Relaxed structures: I41md NbP(001) on F-43m BAs(100)

4 cells of NbP(001) on 4 of BAs(100), with [010] along [011]; the film is strained by +1.4% and +1.4% in the plane and −1.2% along its normal. The learned potential PET-MAD placed the film on the substrate, for up to three pairs of terminations. DFT then relaxed up to 6 Å on each side of the interface, with the rest of the substrate held and the rest of the film rigid, and the same atoms of each slab alone.

The interface (40 As, 40 B, 20 Nb and 20 P atoms), relaxed in r2SCAN+rVV10:
120
Lattice="6.7606 0 0 0 6.7606 0 0 0 51.2" pbc="T T F"
As 3.379 2.132 6.536
As 3.378 4.646 6.536
B 2.387 1.756 8.273
B 4.371 1.759 8.276
B 2.39 5.006 8.279
B 4.367 5.01 8.281
As 1.796 0.002 9.157
As 4.967 0.004 9.154
As 1.741 3.38 9.292
As 5.02 3.385 9.29
B 0 0.001 10.299
B 0 3.382 10.412
B 3.382 0.001 10.531
B 3.381 3.38 10.593
As 0.001 1.676 11.596
As 0.001 5.089 11.596
As 3.381 1.679 11.701
As 3.381 5.082 11.702
B 1.69 1.69 12.84
B 5.07 1.69 12.84
B 1.69 5.07 12.84
B 5.07 5.07 12.84
As 1.69 0 14.035
As 5.07 0 14.035
As 1.69 3.38 14.035
As 5.07 3.38 14.035
B 0 0 15.23
B 3.38 0 15.23
B 0 3.38 15.23
B 3.38 3.38 15.23
As 0 1.69 16.425
As 3.38 1.69 16.425
As 0 5.07 16.425
As 3.38 5.07 16.425
B 1.69 1.69 17.62
B 5.07 1.69 17.62
B 1.69 5.07 17.62
B 5.07 5.07 17.62
As 1.69 0 18.815
As 5.07 0 18.815
As 1.69 3.38 18.815
As 5.07 3.38 18.815
B 0 0 20.01
B 3.38 0 20.01
B 0 3.38 20.01
B 3.38 3.38 20.01
As 0 1.69 21.205
As 3.38 1.69 21.205
As 0 5.07 21.205
As 3.38 5.07 21.205
B 1.69 1.69 22.401
B 5.07 1.69 22.401
B 1.69 5.07 22.401
B 5.07 5.07 22.401
As 1.69 0 23.596
As 5.07 0 23.596
As 1.69 3.38 23.596
As 5.07 3.38 23.596
B 0 0 24.791
B 3.38 0 24.791
B 0 3.38 24.791
B 3.38 3.38 24.791
As 3.38 5.071 25.933
As 6.76 1.69 25.989
As -0.001 5.07 25.962
As 3.38 1.69 26.051
B 1.719 5.07 27.109
B 5.04 5.07 27.109
B 1.629 1.69 27.242
B 5.13 1.69 27.242
As 1.668 3.436 28.389
As 5.09 3.435 28.39
As 1.668 6.705 28.389
As 5.09 6.706 28.389
B 6.759 4.24 29.311
B 6.759 5.904 29.312
B 3.378 3.397 29.515
B 3.378 6.742 29.515
As 3.376 1.689 30.674
As 3.377 5.069 30.676
Nb 1.625 5.062 32.584
Nb 5.127 5.062 32.584
Nb 1.698 1.682 32.682
Nb 5.053 1.682 32.682
P 3.376 3.401 33.5
P 6.756 3.364 33.465
P 3.376 6.723 33.5
P 6.756 6.759 33.465
Nb 1.683 3.374 35.393
Nb 5.067 3.374 35.393
Nb 1.684 6.749 35.393
Nb 5.067 6.749 35.393
P 3.375 1.681 36.321
P 6.755 1.681 36.317
P 3.375 5.062 36.326
P 6.755 5.062 36.318
Nb 3.375 3.371 38.212
Nb 6.756 3.371 38.212
Nb 3.375 6.752 38.212
Nb 6.756 6.752 38.212
P 1.686 1.683 39.131
P 5.066 1.683 39.131
P 1.686 5.063 39.131
P 5.066 5.063 39.131
Nb 3.375 1.69 41.011
Nb 6.755 1.69 41.011
Nb 3.375 5.07 41.011
Nb 6.755 5.07 41.011
P 1.684 3.38 41.955
P 5.064 3.38 41.955
P 1.684 6.76 41.955
P 5.064 6.76 41.955
Nb 1.68 1.693 43.888
Nb 5.061 1.693 43.888
Nb 1.68 5.074 43.888
Nb 5.061 5.074 43.888
P 3.37 0.002 44.741
P 6.75 0.002 44.741
P 3.37 3.382 44.741
P 6.75 3.382 44.741

The strained slab of I41md NbP(001) alone (20 Nb and 20 P atoms), relaxed in r2SCAN+rVV10:
40
Lattice="6.7606 0 0 0 6.7606 0 0 0 25.6" pbc="T T F"
Nb 1.689 1.673 6.718
Nb 5.07 1.674 6.718
Nb 1.69 5.055 6.722
Nb 5.07 5.054 6.722
P -0.001 3.363 7.47
P 3.379 3.363 7.47
P 3.38 6.745 7.471
P 6.76 6.745 7.471
Nb 1.689 3.364 9.396
Nb 5.069 3.364 9.396
Nb 1.689 6.745 9.396
Nb 5.069 6.745 9.396
P 3.379 1.674 10.329
P 6.76 1.674 10.329
P 3.379 5.054 10.329
P 6.76 5.054 10.329
Nb 3.379 3.365 12.222
Nb 6.759 3.365 12.222
Nb 3.379 6.745 12.222
Nb 6.759 6.745 12.222
P 1.69 1.677 13.141
P 5.07 1.677 13.141
P 1.69 5.057 13.141
P 5.07 5.057 13.141
Nb 3.379 1.683 15.021
Nb 6.759 1.683 15.021
Nb 3.379 5.064 15.021
Nb 6.759 5.064 15.021
P 1.687 3.373 15.965
P 5.068 3.373 15.965
P 1.687 6.753 15.965
P 5.068 6.753 15.965
Nb 1.684 1.687 17.898
Nb 5.064 1.687 17.898
Nb 1.684 5.067 17.898
Nb 5.064 5.067 17.898
P 3.373 3.375 18.75
P 6.754 3.375 18.75
P 3.373 6.755 18.75
P 6.754 6.755 18.75

The interface (40 As, 40 B, 20 Nb and 20 P atoms), relaxed in r2SCAN+rVV10:
120
Lattice="6.7606 0 0 0 6.7606 0 0 0 50.4" pbc="T T F"
B 3.373 3.38 6.838
B 3.384 0 7.067
As 0.004 2.063 7.737
As 0.002 4.701 7.739
As 3.384 1.738 7.92
As 3.382 5.024 7.92
B 1.58 1.749 9.072
B 5.19 1.747 9.075
B 1.578 5.013 9.074
B 5.188 5.011 9.076
As 1.65 0.001 10.205
As 5.112 0 10.207
As 1.713 3.381 10.314
As 5.05 3.379 10.315
B 0 0 11.444
B 3.38 0 11.398
B 0.001 3.38 11.47
B 3.381 3.38 11.492
As 0 1.69 12.641
As 3.38 1.69 12.641
As 0 5.07 12.641
As 3.38 5.07 12.641
B 1.69 1.69 13.836
B 5.07 1.69 13.836
B 1.69 5.07 13.836
B 5.07 5.07 13.836
As 1.69 0 15.031
As 5.07 0 15.031
As 1.69 3.38 15.031
As 5.07 3.38 15.031
B 0 0 16.226
B 3.38 0 16.226
B 0 3.38 16.226
B 3.38 3.38 16.226
As 0 1.69 17.421
As 3.38 1.69 17.421
As 0 5.07 17.421
As 3.38 5.07 17.421
B 1.69 1.69 18.617
B 5.07 1.69 18.617
B 1.69 5.07 18.617
B 5.07 5.07 18.617
As 1.69 0 19.812
As 5.07 0 19.812
As 1.69 3.38 19.812
As 5.07 3.38 19.812
B 0 0 21.007
B 3.38 0 21.007
B 0 3.38 21.007
B 3.38 3.38 21.007
As 0 1.69 22.202
As 3.38 1.69 22.202
As 0 5.07 22.202
As 3.38 5.07 22.202
B 1.69 1.69 23.397
B 5.07 1.69 23.397
B 1.69 5.07 23.397
B 5.07 5.07 23.397
As 1.69 0 24.592
As 5.07 0 24.592
As 1.69 3.38 24.592
As 5.07 3.38 24.592
B 6.746 0.032 25.815
B 3.388 3.36 25.755
B 6.746 3.412 25.815
B 3.388 6.74 25.755
As 3.351 1.66 26.929
As 3.351 5.04 26.929
As 6.738 1.734 27.029
As 6.738 5.114 27.029
B 1.72 1.647 28.174
B 1.72 5.027 28.174
B 4.953 1.694 28.267
B 4.953 5.075 28.267
As 1.909 3.336 29.382
As 1.909 6.716 29.382
As 5.489 0.133 29.489
As 5.489 3.513 29.489
B 3.941 2.149 29.756
B 3.941 5.53 29.756
Nb 3.695 0.273 31.44
Nb 3.695 3.653 31.44
Nb 0.325 0.238 31.512
Nb 0.325 3.619 31.512
P 1.966 1.953 32.405
P 5.41 1.964 32.422
P 1.966 5.333 32.405
P 5.41 5.344 32.422
Nb 0.311 1.968 34.297
Nb 3.695 1.973 34.288
Nb 0.311 5.348 34.297
Nb 3.695 5.354 34.288
P 2.007 0.279 35.227
P 5.377 0.28 35.23
P 2.007 3.659 35.227
P 5.377 3.66 35.23
Nb 2 1.97 37.119
Nb 5.38 1.97 37.119
Nb 2 5.351 37.119
Nb 5.38 5.351 37.119
P 0.31 0.282 38.038
P 3.691 0.282 38.038
P 0.31 3.663 38.038
P 3.691 3.663 38.038
Nb 1.999 0.289 39.917
Nb 5.38 0.289 39.917
Nb 1.999 3.669 39.917
Nb 5.38 3.669 39.917
P 0.308 1.979 40.861
P 3.688 1.979 40.861
P 0.308 5.359 40.861
P 3.688 5.359 40.861
Nb 0.304 0.292 42.794
Nb 3.685 0.292 42.794
Nb 0.304 3.673 42.794
Nb 3.685 3.673 42.794
P 1.994 1.981 43.647
P 5.374 1.981 43.647
P 1.994 5.361 43.647
P 5.374 5.361 43.647
